Relaxed structures: Pm-3m Ca3SnO(110) on I4/mmm Ca4Sb2O(001)

2 cells of Ca3SnO(110) on 3 of Ca4Sb2O(001), with [001] along [010]; the film is strained by +3.2% and −2.7% in the plane and +0.4% along its normal. The learned potential PET-MAD placed the film on the substrate, for up to three pairs of terminations. DFT then relaxed up to 6 Å on each side of the interface, with the rest of the substrate held and the rest of the film rigid, and the same atoms of each slab alone.

The interface (78 Ca, 23 O, 18 Sb and 14 Sn atoms), relaxed in r2SCAN+rVV10:
133
Lattice="4.679 0 0 0 14.0369 0 0 0 60.48" pbc="T T F"
Ca 0 0 6.686
Ca 0 4.679 6.686
Ca 0 9.357 6.686
Sb 2.336 2.341 6.922
Sb 2.336 7.02 6.922
Sb 2.336 11.699 6.922
Ca 0.001 2.338 9.212
O 0 4.677 9.155
Ca 2.338 4.676 9.211
Ca 0.001 7.017 9.212
O 0 9.356 9.155
Ca 2.338 9.355 9.211
Ca 0.001 11.696 9.212
O 0 14.035 9.155
Ca 2.338 14.034 9.211
Sb 2.339 2.34 11.479
Sb 2.339 7.019 11.479
Sb 2.339 11.697 11.479
Ca 0 0 11.901
Ca 0 4.679 11.901
Ca 0 9.358 11.901
Ca 2.339 2.34 14.655
Ca 2.339 7.019 14.655
Ca 2.339 11.697 14.655
Sb 0 0 15.077
Sb 0 4.679 15.077
Sb 0 9.358 15.077
Ca 2.339 0 17.341
Ca 0 2.34 17.341
O 2.339 2.34 17.341
Ca 2.339 4.679 17.341
Ca 0 7.019 17.341
O 2.339 7.019 17.341
Ca 2.339 9.358 17.341
Ca 0 11.697 17.341
O 2.339 11.697 17.341
Sb 0 0 19.605
Sb 0 4.679 19.605
Sb 0 9.358 19.605
Ca 2.339 2.34 20.027
Ca 2.339 7.019 20.027
Ca 2.339 11.697 20.027
Ca 0 0 22.781
Ca 0 4.679 22.781
Ca 0 9.358 22.781
Sb 2.339 2.34 23.203
Sb 2.339 7.019 23.203
Sb 2.339 11.697 23.203
O 0 14.02 25.209
Ca 0 2.265 25.405
Ca 2.339 4.668 25.387
Ca 0 7.03 25.424
O 0 4.669 25.482
Ca 2.34 9.388 25.504
Ca 2.339 14.001 25.487
O 0 9.357 25.592
Ca 0 11.741 25.554
Sb 2.339 2.341 27.645
Sb 2.339 6.959 27.746
Ca 0 4.704 27.854
Sb 2.339 11.726 27.913
Ca 0 9.177 28.061
Ca 0 0.22 28.781
Ca 2.34 2.912 30.677
Ca 2.34 9.966 30.658
Sn 0 1.385 31.974
Ca 0.001 5.119 31.995
Sn 0 8.523 32.046
Ca 0.001 11.966 32.025
O 2.34 4.738 32.086
O 2.34 11.747 32.141
Ca 2.34 6.769 33.53
Ca 2.34 13.723 33.522
Ca 2.34 3.249 33.829
Ca 2.34 10.252 33.845
Ca 0 1.375 35.397
O 2.34 1.441 35.422
Sn 0 4.977 35.393
Ca 0 8.411 35.402
O 2.34 8.445 35.442
Sn 0 12.011 35.422
Ca 2.34 3.19 37.101
Ca 2.34 6.699 37.101
Ca 2.34 10.208 37.101
Ca 2.34 13.717 37.101
Sn 0 1.435 38.807
Ca 0 4.944 38.807
O 2.34 4.944 38.807
Sn 0 8.453 38.807
Ca 0 11.963 38.807
O 2.34 11.963 38.807
Ca 2.34 3.19 40.513
Ca 2.34 6.699 40.513
Ca 2.34 10.208 40.513
Ca 2.34 13.717 40.513
Ca 0 1.435 42.219
O 2.34 1.435 42.219
Sn 0 4.944 42.219
Ca 0 8.453 42.219
O 2.34 8.453 42.219
Sn 0 11.963 42.219
Ca 2.34 3.19 43.925
Ca 2.34 6.699 43.925
Ca 2.34 10.208 43.925
Ca 2.34 13.717 43.925
Sn 0 1.435 45.631
Ca 0 4.944 45.631
O 2.34 4.944 45.631
Sn 0 8.453 45.631
Ca 0 11.963 45.631
O 2.34 11.963 45.631
Ca 2.34 3.19 47.337
Ca 2.34 6.699 47.337
Ca 2.34 10.208 47.337
Ca 2.34 13.717 47.337
O 2.338 1.437 48.983
Ca 4.678 1.389 49.024
Sn 4.677 4.997 49.023
Ca 4.678 8.407 49.024
O 2.338 8.455 48.983
Sn 4.677 12.015 49.023
Ca 2.339 3.249 50.609
Ca 2.339 10.268 50.609
Ca 2.341 6.756 50.919
Ca 2.341 13.774 50.919
Sn 4.678 1.452 52.361
Sn 4.678 8.471 52.361
O 2.334 4.674 52.452
Ca 4.677 5.013 52.503
O 2.334 11.693 52.452
Ca 4.677 12.032 52.503
Ca 2.337 2.797 53.796
Ca 2.337 9.815 53.796

The strained slab of Pm-3m Ca3SnO(110) alone (42 Ca, 14 O and 14 Sn atoms), relaxed in r2SCAN+rVV10:
70
Lattice="4.679 0 0 0 14.0369 0 0 0 38.4" pbc="T T F"
Ca 2.339 2.716 7.64
Ca 2.339 9.734 7.64
Ca 0 4.948 8.928
Ca 0 11.966 8.928
O 2.339 4.589 8.968
O 2.339 11.607 8.968
Sn 0 1.382 9.07
Sn 0 8.401 9.07
Ca 2.34 6.674 10.525
Ca 2.34 13.692 10.524
Ca 2.34 3.183 10.802
Ca 2.34 10.202 10.802
Ca 0.001 1.338 12.402
O 2.34 1.381 12.422
Sn 0.001 4.933 12.37
Ca 0.001 8.357 12.402
O 2.34 8.399 12.422
Sn 0.001 11.951 12.37
Ca 2.341 3.133 14.081
Ca 2.341 6.642 14.081
Ca 2.341 10.152 14.081
Ca 2.341 13.661 14.081
Sn 0.001 1.379 15.787
Ca 0.001 4.888 15.787
O 2.341 4.888 15.787
Sn 0.001 8.397 15.787
Ca 0.001 11.906 15.787
O 2.341 11.906 15.787
Ca 2.341 3.133 17.494
Ca 2.341 6.642 17.494
Ca 2.341 10.152 17.494
Ca 2.341 13.661 17.494
Ca 0.001 1.379 19.2
O 2.341 1.379 19.2
Sn 0.001 4.888 19.2
Ca 0.001 8.397 19.2
O 2.341 8.397 19.2
Sn 0.001 11.906 19.2
Ca 2.341 3.133 20.906
Ca 2.341 6.642 20.906
Ca 2.341 10.152 20.906
Ca 2.341 13.661 20.906
Sn 0.001 1.379 22.612
Ca 0.001 4.888 22.612
O 2.341 4.888 22.612
Sn 0.001 8.397 22.612
Ca 0.001 11.906 22.612
O 2.341 11.906 22.612
Ca 2.341 3.133 24.318
Ca 2.341 6.642 24.318
Ca 2.341 10.152 24.318
Ca 2.341 13.661 24.318
Ca 0 1.332 26.004
O 2.338 1.38 25.964
Sn 4.678 4.94 26.003
Ca 0 8.351 26.004
O 2.338 8.399 25.964
Sn 4.678 11.959 26.003
Ca 2.34 3.193 27.589
Ca 2.34 10.211 27.589
Ca 2.342 6.699 27.899
Ca 2.342 13.718 27.899
Sn 0 1.396 29.341
Sn 0 8.415 29.341
O 2.335 4.618 29.433
O 2.335 11.636 29.433
Ca 4.678 4.957 29.484
Ca 4.678 11.976 29.484
Ca 2.338 2.74 30.777
Ca 2.338 9.759 30.777
